Relaxed structures: Im-3m Li(110) on R-3m PtTe(0001)

8 cells of Li(110) on 5 of PtTe(0001), with [001] along [10-10]; the film is strained by +0.8% and −1.3% in the plane and +0.6% along its normal. The learned potential PET-MAD placed the film on the substrate, for up to three pairs of terminations. DFT then relaxed up to 6 Å on each side of the interface, with the rest of the substrate held and the rest of the film rigid, and the same atoms of each slab alone.

The interface (Li40Pt20Te20), relaxed in r2SCAN+rVV10:
80
Lattice="0 6.8589 0 -9.8999 -3.4294 0 0 0 35.84" pbc="T T F"
Te -7.925 -0.003 6.708
Te -3.966 -0.003 6.708
Te -0.006 -0.002 6.708
Te -5.946 3.427 6.708
Te -1.986 3.427 6.708
Pt -5.945 -1.146 7.943
Pt -7.925 2.284 7.943
Pt -3.965 2.284 7.943
Pt -0.005 2.284 7.943
Pt -1.985 5.713 7.943
Pt -7.924 -2.288 9.43
Pt -5.944 1.142 9.43
Pt -1.984 1.142 9.43
Pt -3.964 4.571 9.43
Pt -0.004 4.571 9.43
Te -7.924 0 10.683
Te -3.964 0 10.683
Te -0.004 0 10.683
Te -5.944 3.43 10.683
Te -1.984 3.43 10.683
Te -9.896 -1.213 13.404
Te -5.936 -1.135 13.421
Te -7.933 2.22 13.399
Te -1.99 5.723 13.418
Te -3.966 2.333 13.543
Pt -7.91 -2.342 14.633
Pt -0.018 4.516 14.632
Pt -5.945 1.14 14.711
Pt -1.989 1.138 14.71
Pt -3.963 4.632 14.734
Pt -7.971 -0.064 16.097
Pt -9.867 3.367 16.095
Pt -5.936 3.429 16.158
Pt -2 3.431 16.158
Pt -3.969 0.105 16.266
Te -5.975 -1.128 17.392
Te -7.88 2.191 17.388
Te -0.049 2.192 17.388
Te -1.954 5.735 17.39
Te -3.959 2.474 17.763
Li -8.178 -0.202 19.033
Li -9.645 3.234 19.034
Li -6.376 3.703 19.107
Li -1.542 3.711 19.109
Li -5.702 0.918 19.172
Li -2.227 0.915 19.183
Li -3.967 5.481 19.354
Li -3.959 2.69 20.344
Li -6.351 -0.962 21.675
Li -1.562 5.898 21.676
Li -8.895 -2.535 21.849
Li -8.916 0.893 21.85
Li -6.431 2.481 21.961
Li -1.478 2.477 21.963
Li -3.958 0.658 22.104
Li -3.957 4.371 22.284
Li -8.871 -0.897 24.449
Li -3.921 -0.897 24.449
Li -6.396 0.818 24.449
Li -1.446 0.818 24.449
Li -8.871 2.533 24.449
Li -3.921 2.532 24.449
Li -6.396 4.247 24.449
Li -1.446 4.247 24.449
Li -8.874 -2.609 26.876
Li -6.399 -0.894 26.876
Li -8.874 0.821 26.876
Li -3.924 0.821 26.876
Li -6.399 2.535 26.876
Li -1.449 2.535 26.876
Li -3.924 4.25 26.876
Li -1.449 5.965 26.876
Li -8.881 -0.892 29.25
Li -3.931 -0.892 29.25
Li -6.406 0.822 29.25
Li -1.456 0.823 29.25
Li -8.881 2.537 29.25
Li -3.931 2.537 29.25
Li -6.406 4.252 29.25
Li -1.456 4.252 29.25

The strained slab of Im-3m Li(110) alone (Li40), relaxed in r2SCAN+rVV10:
40
Lattice="0 6.8589 0 -9.8999 -3.4294 0 0 0 23.04" pbc="T T F"
Li -8.878 -0.886 6.722
Li -3.928 -0.886 6.722
Li -6.403 0.829 6.722
Li -1.453 0.829 6.722
Li -8.878 2.544 6.722
Li -3.928 2.544 6.722
Li -6.403 4.258 6.722
Li -1.453 4.258 6.722
Li -8.87 -2.602 9.094
Li -6.395 -0.888 9.094
Li -8.87 0.827 9.094
Li -3.92 0.827 9.094
Li -6.395 2.542 9.094
Li -1.445 2.542 9.094
Li -3.92 4.257 9.094
Li -1.445 5.971 9.094
Li -8.867 -0.891 11.517
Li -3.917 -0.891 11.517
Li -6.392 0.823 11.517
Li -1.442 0.823 11.517
Li -8.867 2.538 11.517
Li -3.917 2.538 11.517
Li -6.392 4.253 11.517
Li -1.442 4.253 11.517
Li -8.869 -2.603 13.944
Li -6.394 -0.888 13.944
Li -8.869 0.826 13.944
Li -3.919 0.826 13.944
Li -6.394 2.541 13.944
Li -1.444 2.541 13.944
Li -3.919 4.256 13.944
Li -1.444 5.971 13.944
Li -8.877 -0.887 16.318
Li -3.927 -0.887 16.318
Li -6.402 0.828 16.318
Li -1.452 0.828 16.318
Li -8.877 2.543 16.318
Li -3.927 2.543 16.318
Li -6.402 4.258 16.318
Li -1.452 4.258 16.318
